Relaxed structures from a DFT study of one Pb atom on free-standing monolayer h-BN with a divacancy

They can include metastable forms and reference structures, such as a clean host or a free molecule. Learned potentials proposed many of the starting structures, and made any amorphous part.

A slab (B35N35Pb), relaxed in r2SCAN+rVV10:
71
Lattice="14.9964 0 0 -7.4982 12.9873 0 0 0 14" pbc="T T F"
B 1.87 4.681 6.034
N -0.624 6.128 6.038
N 1.88 6.125 5.97
N 4.379 6.129 6.031
B 0.627 6.846 5.982
B 3.128 6.851 5.982
N -1.868 8.291 6.039
N 0.631 8.293 5.969
N 3.133 8.295 5.971
B -0.616 9.013 6.009
B 1.882 9.019 5.981
B 4.379 9.026 6.035
N -0.617 10.458 6.036
N 1.879 10.462 6.036
B 4.377 0.352 6.146
B 6.876 0.359 6.13
N 4.36 1.788 6.139
B 3.095 2.483 6.15
B 5.618 2.52 6.136
N 3.111 3.936 6.079
N 0.628 3.97 6.11
N 5.618 3.963 6.119
B -0.63 4.683 6.142
B 4.365 4.676 6.071
B 6.871 4.69 6.146
N -3.125 6.132 6.128
N 6.875 6.139 6.122
B -1.872 6.846 6.065
B 5.63 6.867 6.073
B 8.124 6.861 6.14
B 10.625 6.851 6.135
N -4.37 8.299 6.117
N 5.644 8.323 6.081
N 8.129 8.316 6.144
B -3.113 9.007 6.084
N -3.108 10.451 6.1
N 4.373 10.457 6.111
B -1.859 11.178 6.081
B 0.633 11.184 6.061
B 3.127 11.189 6.141
N -1.874 12.621 6.111
N 0.624 12.626 6.124
B 9.374 0.361 6.23
N 6.869 1.802 6.16
B 8.125 2.524 6.221
N 8.119 3.97 6.208
B 9.374 4.687 6.224
B 11.871 4.688 6.233
N 9.371 6.136 6.166
B 9.381 9.019 6.151
B 6.894 9.064 6.153
N -5.605 10.473 6.193
B -4.341 11.164 6.16
N -4.375 12.603 6.19
B 1.858 0.266 6.269
N 1.825 1.724 6.262
N 9.372 1.805 6.302
N -1.881 3.974 6.281
N 10.62 3.967 6.305
N 6.917 10.544 6.264
B 8.195 11.244 6.271
N 3.115 12.627 6.279
B 0.597 2.547 6.392
B 10.633 2.518 6.41
B 5.59 11.195 6.394
B 11.86 0.337 6.592
N 11.872 1.803 6.618
B 13.136 2.546 6.592
N -0.592 1.951 6.826
N 5.511 12.523 6.827
Pb 14.713 0.163 8.031
